Relaxed structures from a DFT study of the aqueous cleavage of the Si-N bond of Si(OH)F2-NHSiH3 (a cluster model of silicon nitride) by F⁻; 3 further explicit waters

They can include metastable forms and fragments. Learned potentials proposed many of the starting structures.

The reactants' complex (3 F, 11 H, 1 N, 4 O and 2 Si atoms, charge -1, singlet), relaxed in B3LYP-D4 in a continuum of water:
21
pbc="F F F"
O 2.112 1.081 1.285
Si 2.118 0.673 -0.26
F 2.843 -0.751 -0.5
F 3.155 1.664 -0.999
N 0.608 0.649 -1.003
Si 0.103 -0.062 -2.503
F 0.135 0.598 2.651
O -0.46 -1.799 1.791
O -1.609 1.546 0.854
O -2.654 -1.043 0.32
H 1.292 0.877 1.886
H -0.148 1.071 -0.442
H -0.833 -1.195 -2.282
H -0.589 0.936 -3.356
H 1.314 -0.556 -3.2
H 0.282 -2.078 1.234
H -0.198 -0.905 2.144
H -2.088 0.723 0.615
H -1.003 1.256 1.579
H -2.517 -1.284 -0.608
H -1.862 -1.4 0.795

The products' complex (3 F, 11 H, 1 N, 4 O and 2 Si atoms, charge -1, singlet), relaxed in B3LYP-D4 in a continuum of water:
21
pbc="F F F"
O 1.278 -0.444 0.856
Si 1.168 -1.857 -0.013
F -0.519 -1.96 0.202
F 1.332 -3.292 0.782
N -1.005 0.552 2.128
Si -1.913 1.63 1.103
F 2.863 -1.839 -0.26
O 1.501 1.749 -0.937
O 0.913 -1.875 -1.679
O -0.351 0.404 -2.632
H 0.434 -0.121 1.277
H -0.652 0.963 2.995
H -1.083 2.834 0.869
H -2.183 0.931 -0.176
H -3.219 2.064 1.673
H 1.529 1.043 -0.257
H 0.845 1.406 -1.581
H -1.47 -0.328 2.364
H 1.739 -1.871 -2.185
H -1.22 0.47 -2.208
H 0.013 -0.459 -2.322

An intermediate (3 F, 11 H, 1 N, 4 O and 2 Si atoms, charge -1, singlet), relaxed in B3LYP-D4 in a continuum of water:
21
pbc="F F F"
O 2.114 -0.108 0.174
Si 1.28 1.174 -0.533
F 2.227 2.378 -1.136
F 1.262 1.956 0.987
N -0.437 1.273 -0.625
Si -1.518 1.86 0.586
F 1.356 0.389 -2.084
O -1.368 -2.118 0.21
O -0.083 -2.008 -2.278
O 0.522 -1.345 2.057
H -1.643 -3.02 0.429
H -0.873 0.881 -1.457
H -2.899 1.658 0.071
H -1.352 3.309 0.873
H -1.407 1.138 1.88
H -0.716 -1.87 0.911
H 0.422 -1.173 -2.259
H -0.527 -2.046 -1.4
H 2.352 -0.81 -0.449
H 1.148 -0.884 1.447
H 0.139 -0.636 2.596

An intermediate (3 F, 11 H, 1 N, 4 O and 2 Si atoms, charge -1, singlet), relaxed in B3LYP-D4 in a continuum of water:
21
pbc="F F F"
O 1.267 0.586 -1.439
Si 1.573 0.101 0.155
F 1.804 -1.501 -0.427
F 1.32 1.724 0.705
N 0.262 -0.434 1.191
Si -0.419 0.501 2.487
F -3.503 1.002 -0.626
O -0.437 -0.93 -2.908
O 3.154 0.19 0.712
O -1.936 -0.853 -0.636
H 1.055 1.527 -1.516
H 0.239 -1.443 1.341
H -1.247 1.623 1.982
H 0.58 1.052 3.438
H -1.309 -0.413 3.254
H -0.78 -0.398 -3.642
H 3.659 -0.619 0.547
H -1.49 -0.92 -1.52
H -1.196 -0.676 -0.001
H 0.241 -0.357 -2.466
H -2.837 0.239 -0.633

An intermediate (3 F, 11 H, 1 N, 4 O and 2 Si atoms, charge -1, singlet), relaxed in B3LYP-D4 in a continuum of water:
21
pbc="F F F"
O -1.574 1.209 0.579
Si -1.695 -0.309 -0.025
F -1.832 -0.448 -1.661
F -3.383 -0.315 0.126
N 0.254 -0.478 -0.312
Si 0.879 -2.078 -0.835
F 0.589 2.588 0.779
O 1.693 0.617 2.042
O -1.534 -1.691 0.897
O 1.197 2 -1.675
H -0.71 1.709 0.646
H 0.55 0.262 -0.974
H 1.229 -2.848 0.374
H -0.142 -2.773 -1.642
H 2.09 -1.84 -1.654
H 1.307 1.446 1.641
H 1.215 0.493 2.874
H 0.732 -0.226 0.575
H -2.368 -2.039 1.245
H 0.982 2.323 -0.756
H 0.521 2.396 -2.245

An intermediate (3 F, 11 H, 1 N, 4 O and 2 Si atoms, charge -1, singlet), relaxed in B3LYP-D4 in a continuum of water:
21
pbc="F F F"
O -0.657 -0.747 -1.363
Si -0.514 -1.422 0.237
F 0.798 -2.417 -0.274
F -0.26 -1.976 1.845
N 0.9 -0.027 0.664
Si 2.537 -0.264 -0.025
F -1.608 -2.694 -0.047
O -0.353 1.926 -1.863
O -1.737 -0.303 0.791
O -1.716 2.376 0.573
H -0.148 -1.253 -2.01
H 0.953 0.035 1.687
H 2.43 -0.483 -1.479
H 3.195 -1.38 0.679
H 3.306 0.982 0.218
H 0.523 0.878 0.365
H -0.823 2.265 -1.071
H -2.635 2.662 0.463
H -1.988 -0.488 1.706
H -1.762 1.384 0.662
H -0.444 0.947 -1.757

An intermediate (3 F, 11 H, 1 N, 4 O and 2 Si atoms, charge -1, singlet), relaxed in B3LYP-D4 in a continuum of water:
21
pbc="F F F"
O 0.66 0.993 -1.473
Si -0.002 2.18 -0.607
F 0.299 3.381 -1.741
F 0.855 3.005 0.522
N -0.503 0.973 0.908
Si -1.847 -0.196 0.642
F -1.613 2.5 -0.687
O 1.253 -1.311 -0.748
O 1.868 -0.583 1.66
O -0.365 -3.387 -0.873
H 0.886 0.003 -1.143
H -0.754 1.583 1.696
H -1.885 -0.566 -0.784
H -1.601 -1.382 1.489
H -3.095 0.482 1.05
H 1.724 -0.924 0.711
H 2.026 -1.548 -1.28
H 0.239 -2.578 -0.837
H 2.654 -0.02 1.612
H -1.153 -3.086 -1.349
H 0.355 0.48 1.23

An intermediate (3 F, 11 H, 1 N, 4 O and 2 Si atoms, charge -1, singlet), relaxed in B3LYP-D4 in a continuum of water:
21
pbc="F F F"
O 0.101 0.624 -0.75
Si -1.045 1.13 0.224
F -0.888 2.795 0.015
F -0.805 1.293 1.844
N -1.532 -0.832 0.743
Si -0.374 -1.699 1.802
F -2.618 1.195 -0.241
O 0.512 -1.867 -1.513
O 2.652 0.821 0.06
O 0.756 2.022 -2.912
H 0.372 -0.914 -1.232
H -2.461 -0.821 1.179
H -0.794 -1.432 3.194
H 0.99 -1.195 1.561
H -0.445 -3.15 1.52
H 1.416 -2.074 -1.238
H -1.656 -1.33 -0.145
H 1.699 0.753 -0.221
H 2.723 0.213 0.81
H 0.896 2.936 -2.626
H 0.5 1.531 -2.077
